Relaxed structures: Cr4Hf2Ge5

One point defect at a time was put into Cr4Hf2Ge5: Hf vacancy; Cr-on-Hf antisite. The perfect cell has 44 atoms. Its lattice was held, and the atoms relaxed.

Cr4Hf2Ge5 (Ibam), relaxed in PBEsol:
{"group": "Ibam", "cell": {"a": 7.651, "b": 16.278, "c": 5.003}, "sites": [["Cr", "8g", 0, 0.3067, 0.25], ["Cr", "8j", 0.2478, 0.4364, 0.5], ["Ge", "4a", 0, 0, 0.25], ["Ge", "8j", 0.0805, 0.4337, 0], ["Ge", "8j", 0.2078, 0.2105, 0], ["Hf", "8j", 0.1181, 0.1424, 0.5]]}

Cr4Hf2Ge5 (Ibam), relaxed in r2SCAN:
{"group": "Ibam", "cell": {"a": 7.691, "b": 16.35, "c": 5.031}, "sites": [["Cr", "8g", 0, 0.3066, 0.25], ["Cr", "8j", 0.2485, 0.4363, 0.5], ["Ge", "4a", 0, 0, 0.25], ["Ge", "8j", 0.0794, 0.4338, 0], ["Ge", "8j", 0.2077, 0.2103, 0], ["Hf", "8j", 0.1191, 0.1423, 0.5]]}

A neutral Hf vacancy in Cr4Hf2Ge5 (Ibam), 44-atom cell, spin-polarized, relaxed in PBEsol (doubtful):
43
Lattice="-7.6511 0 -5.0029 -7.6511 0 5.0029 3.8256 8.1391 2.5014" pbc="T T T"
Ge -7.616 0.072 -3.727
Cr -9.593 1.017 -2.493
Ge -4.867 1.235 -2.497
Ge -5.478 4.637 -2.492
Ge -7.607 0.063 -1.272
Cr -3.788 3.129 -1.297
Cr -7.667 5.023 -1.226
Cr -13.365 1.018 -0.053
Ge -6.044 3.396 -0.098
Ge -10.854 1.091 0.046
Ge -3.201 1.089 -0.046
Hf -8.512 2.316 -0.035
Hf -0.866 2.311 0.032
Ge -9.911 4.696 0.002
Ge -2.24 4.683 -0.001
Hf -4.715 5.83 -0.008
Ge -7.021 7.061 0.01
Cr -1.878 7.065 -0.013
Cr -5.709 1.021 0.058
Cr -7.634 4.99 1.24
Cr 0.003 5.04 1.22
Cr -11.448 3.123 1.303
Cr -3.805 3.142 1.304
Cr -9.587 1.046 2.494
Ge -4.443 1.051 2.497
Hf -6.732 2.318 2.497
Ge -9.198 3.436 2.503
Ge -1.381 3.366 2.498
Ge -5.418 4.714 2.49
Hf -10.601 5.82 2.505
Hf -2.907 5.786 2.496
Ge -8.272 7.051 2.498
Cr -5.758 7.116 2.496
Ge -0.614 7.07 2.506
Cr 1.902 7.098 2.502
Cr -3.816 3.138 3.694
Cr -7.62 5.013 3.773
Ge -3.828 8.113 3.751
Hf -4.783 5.794 5.013
Cr -1.895 7.085 5.015
Ge -7.078 7.168 4.997
Ge -6.058 3.383 5.106
Ge -3.837 8.127 6.249

A neutral Hf vacancy in Cr4Hf2Ge5 (Ibam), 44-atom cell, spin-polarized, relaxed in r2SCAN (doubtful):
43
Lattice="-7.6906 0 -5.0314 -7.6906 0 5.0314 3.8453 8.1748 2.5157" pbc="T T T"
Ge -7.678 0.046 -3.754
Cr -9.647 0.979 -2.518
Ge -4.838 1.263 -2.548
Ge -5.448 4.685 -2.519
Ge -7.683 0 -1.276
Cr -3.797 3.134 -1.286
Cr -7.684 5.002 -1.264
Cr -5.74 1.038 -0.121
Cr -1.854 7.195 -0.074
Ge -10.886 1.088 0.012
Ge -3.198 1.083 -0.02
Hf -8.557 2.329 -0.04
Hf -0.893 2.327 0.018
Ge -6.106 3.447 -0.028
Ge -9.967 4.724 -0.005
Ge -2.257 4.739 0.002
Hf -4.748 5.824 -0.007
Ge -7.039 7.08 -0.018
Cr -13.402 0.993 0.082
Cr -11.501 3.137 1.273
Cr -3.818 3.147 1.277
Cr -7.679 5.053 1.26
Cr 0.001 5.06 1.262
Cr -9.732 1.028 2.461
Ge -4.476 1.076 2.5
Hf -6.76 2.31 2.529
Ge -9.215 3.449 2.5
Ge -1.418 3.377 2.494
Ge -5.417 4.723 2.518
Hf -10.643 5.832 2.513
Hf -2.919 5.816 2.517
Ge -8.341 7.078 2.544
Ge -0.65 7.098 2.535
Cr -5.828 7.18 2.529
Cr 1.877 7.172 2.596
Cr -3.833 3.143 3.758
Cr -7.655 5.013 3.778
Ge -3.83 8.159 3.778
Hf -4.79 5.819 5.034
Ge -7.082 7.137 5.037
Cr -1.87 7.159 5.086
Ge -6.132 3.408 5.155
Ge -3.874 8.17 6.291

A neutral Cr-on-Hf antisite in Cr4Hf2Ge5 (Ibam), 44-atom cell, spin-polarized, relaxed in PBEsol:
44
Lattice="-7.6511 0 -5.0029 -7.6511 0 5.0029 3.8256 8.1391 2.5014" pbc="T T T"
Ge -7.613 0.039 -3.73
Cr -9.571 1.017 -2.508
Ge -4.664 1.116 -2.505
Cr -6.805 2.487 -2.495
Ge -5.445 4.692 -2.494
Ge -7.615 0.041 -1.273
Cr -3.826 3.128 -1.293
Cr -7.656 4.996 -1.23
Cr -13.36 1.025 0.029
Cr -5.711 1.026 -0.028
Ge -10.859 1.088 0.03
Ge -3.204 1.089 -0.028
Hf -8.528 2.322 -0.034
Hf -0.871 2.314 0.034
Ge -6.042 3.412 -0.046
Ge -9.904 4.7 0.005
Ge -2.255 4.667 -0.007
Hf -4.714 5.833 0
Cr -1.87 7.029 0.003
Ge -7.023 7.058 0.006
Ge -7.647 0 1.246
Cr -7.643 4.978 1.235
Cr -0.005 5.007 1.226
Cr -11.476 3.135 1.288
Cr -3.822 3.137 1.301
Cr -9.588 1.022 2.506
Ge -4.436 1.058 2.505
Hf -6.737 2.32 2.499
Ge -9.222 3.417 2.501
Ge -1.536 3.414 2.502
Ge -5.422 4.718 2.497
Hf -10.581 5.817 2.503
Hf -2.921 5.815 2.498
Ge -8.259 7.046 2.496
Cr -5.751 7.114 2.501
Ge -0.607 7.053 2.508
Cr 1.903 7.112 2.496
Cr -3.821 3.143 3.708
Ge -7.645 0 3.755
Cr -7.643 4.984 3.769
Ge -6.05 3.406 5.049
Hf -4.749 5.81 5.004
Ge -7.051 7.1 4.997
Cr -1.897 7.096 5.003

A neutral Cr-on-Hf antisite in Cr4Hf2Ge5 (Ibam), 44-atom cell, spin-polarized, relaxed in r2SCAN (doubtful):
44
Lattice="-7.6906 0 -5.0314 -7.6906 0 5.0314 3.8453 8.1748 2.5157" pbc="T T T"
Ge -7.655 0.001 -3.755
Ge -4.62 1.16 -2.569
Cr -9.646 0.967 -2.538
Cr -6.85 2.384 -2.521
Ge -5.449 4.74 -2.493
Ge -7.683 0.032 -1.273
Cr -3.828 3.169 -1.281
Cr -7.717 5.019 -1.275
Cr -5.711 0.996 -0.086
Ge -6.131 3.406 -0.07
Cr -13.42 0.958 -0.022
Ge -10.923 1.106 -0.002
Ge -3.216 1.104 -0.022
Hf -8.587 2.319 -0.012
Hf -0.895 2.314 0.035
Ge -9.934 4.785 -0.016
Ge -2.283 4.751 0.002
Hf -4.763 5.848 0.006
Ge -7.076 7.057 0.011
Cr -1.846 7.16 0.078
Cr -11.481 3.208 1.273
Cr -3.867 3.185 1.259
Cr -7.686 4.975 1.272
Cr 0.007 4.985 1.261
Cr -9.694 0.987 2.413
Ge -4.451 1.089 2.495
Hf -6.762 2.316 2.509
Ge -9.239 3.399 2.531
Ge -1.533 3.394 2.523
Ge -5.415 4.769 2.524
Hf -2.921 5.842 2.509
Hf -10.633 5.856 2.509
Ge -8.301 7.065 2.532
Ge -0.623 7.075 2.538
Cr -5.813 7.204 2.502
Cr 1.878 7.186 2.517
Ge -7.729 0.022 3.766
Cr -3.843 3.185 3.767
Cr -7.671 4.982 3.787
Ge -3.807 8.153 3.769
Hf -4.763 5.837 5.043
Ge -6.109 3.377 5.102
Ge -7.078 7.096 5.065
Cr -1.869 7.205 5.167
